Relaxed crystal structures

ReMnGe2 (P63/mmc), relaxed in r2SCAN:
{"group": "P6_3/mmc", "cell": {"a": 3.095, "c": 14.384}, "sites": [["Re", "2b", 0, 0, 0.25], ["Mn", "2a", 0, 0, 0], ["Ge", "4f", "1/3", "2/3", 0.1248]]}

ReMnGe2 (P21), relaxed in r2SCAN:
{"group": "P2_1", "cell": {"a": 4.87, "b": 4.901, "c": 4.879, "beta": 90.31}, "sites": [["Re", "2a", 0.1451, 0.137, 0.8719], ["Mn", "2a", 0.3596, 0.8592, 0.3913], ["Ge", "2a", 0.8383, 0.8407, 0.6015], ["Ge", "2a", 0.6563, 0.1559, 0.0889]]}

ReMnGe2 (P21/m), relaxed in r2SCAN:
{"group": "P2_1/m", "cell": {"a": 5.807, "b": 3.308, "c": 6.525, "beta": 89.46}, "sites": [["Re", "2e", 0.0033, 0.25, 0.1867], ["Mn", "2e", 0.5117, 0.25, 0.3012], ["Ge", "2e", 0.1766, 0.25, 0.5572], ["Ge", "2e", 0.6925, 0.25, 0.9265]]}

ReMnGe2 (Pmc21), relaxed in r2SCAN:
{"group": "Pmc2_1", "cell": {"a": 3.186, "b": 6.437, "c": 5.962}, "sites": [["Re", "2a", 0, 0.9289, 0.005], ["Mn", "2b", 0.5, 0.576, 0.9978], ["Ge", "2a", 0, 0.3075, 0.1727], ["Ge", "2b", 0.5, 0.1847, 0.8203]]}

ReMnGe2 (Pmn21), relaxed in r2SCAN:
{"group": "Pmn2_1", "cell": {"a": 3.302, "b": 5.802, "c": 6.457}, "sites": [["Re", "2a", 0, 0.7497, 0.18], ["Mn", "2a", 0, 0.2531, 0.3127], ["Ge", "2a", 0, 0.934, 0.5629], ["Ge", "2a", 0, 0.4286, 0.9282]]}

ReMnGe2 (C2/m), relaxed in r2SCAN:
{"group": "C2/m", "cell": {"a": 11.937, "b": 4.171, "c": 5.114, "beta": 103.57}, "sites": [["Mn", "2a", 0, 0, 0], ["Mn", "2c", 0, 0, 0.5], ["Re", "4i", 0.2053, 0, 0.3667], ["Ge", "4i", 0.811, 0, 0.1404], ["Ge", "4i", 0.5602, 0, 0.295]]}

ReMnGe2 (P21/c), relaxed in r2SCAN:
{"group": "P2_1/n", "cell": {"a": 6.671, "b": 6.378, "c": 5.806, "beta": 90.86}, "sites": [["Re", "4e", 0.1122, 0.1705, 0.007], ["Mn", "4e", 0.6344, 0.1921, 0.0094], ["Ge", "4e", 0.1231, 0.5603, 0.1818], ["Ge", "4e", 0.6277, 0.5739, 0.1672]]}

ReMnGe2 (P21), relaxed in r2SCAN:
{"group": "P2_1", "cell": {"a": 9.769, "b": 4.851, "c": 4.88, "beta": 89.55}, "sites": [["Re", "2a", 0.0695, 0.137, 0.8806], ["Re", "2a", 0.1926, 0.8661, 0.3752], ["Mn", "2a", 0.5716, 0.1355, 0.8916], ["Mn", "2a", 0.6808, 0.8532, 0.3935], ["Ge", "2a", 0.426, 0.8358, 0.5944], ["Ge", "2a", 0.9186, 0.8507, 0.5938], ["Ge", "2a", 0.3314, 0.1542, 0.0741], ["Ge", "2a", 0.8279, 0.1533, 0.1009]]}

ReMnGe2 (P21), relaxed in r2SCAN:
{"group": "P2_1", "cell": {"a": 6.997, "b": 4.862, "c": 6.899, "beta": 89.99}, "sites": [["Re", "2a", 0.373, 0.137, 0.7682], ["Re", "2a", 0.2516, 0.379, 0.3712], ["Mn", "2a", 0.8724, 0.1423, 0.2668], ["Mn", "2a", 0.7713, 0.342, 0.8752], ["Ge", "2a", 0.3834, 0.8608, 0.4594], ["Ge", "2a", 0.8654, 0.8287, 0.9744], ["Ge", "2a", 0.4802, 0.6613, 0.8732], ["Ge", "2a", 0.959, 0.6603, 0.374]]}

ReMnGe2 (P21/m), relaxed in r2SCAN:
{"group": "P2_1/m", "cell": {"a": 5.94, "b": 3.234, "c": 12.854, "beta": 89.68}, "sites": [["Re", "2e", 0.0077, 0.25, 0.0895], ["Mn", "2e", 0.5121, 0.25, 0.1562], ["Mn", "2e", 0.0021, 0.25, 0.5944], ["Re", "2e", 0.5072, 0.25, 0.6599], ["Ge", "2e", 0.1885, 0.25, 0.2792], ["Ge", "2e", 0.1778, 0.25, 0.7797], ["Ge", "2e", 0.6725, 0.25, 0.4689], ["Ge", "2e", 0.6856, 0.25, 0.9635]]}

ReMnGe2 (R3), relaxed in r2SCAN:
{"group": "R3", "cell": {"a": 6.941, "c": 16.843}, "sites": [["Re", "3a", 0, 0, 0.0685], ["Mn", "3a", 0, 0, 0.5648], ["Re", "9b", 0.2585, 0.0067, 0.3066], ["Mn", "9b", 0.2598, 0.0234, 0.803], ["Ge", "3a", 0, 0, 0.4146], ["Ge", "3a", 0, 0, 0.9176], ["Ge", "9b", 0.7394, 0.9636, 0.1887], ["Ge", "9b", 0.7195, 0.9532, 0.6889]]}
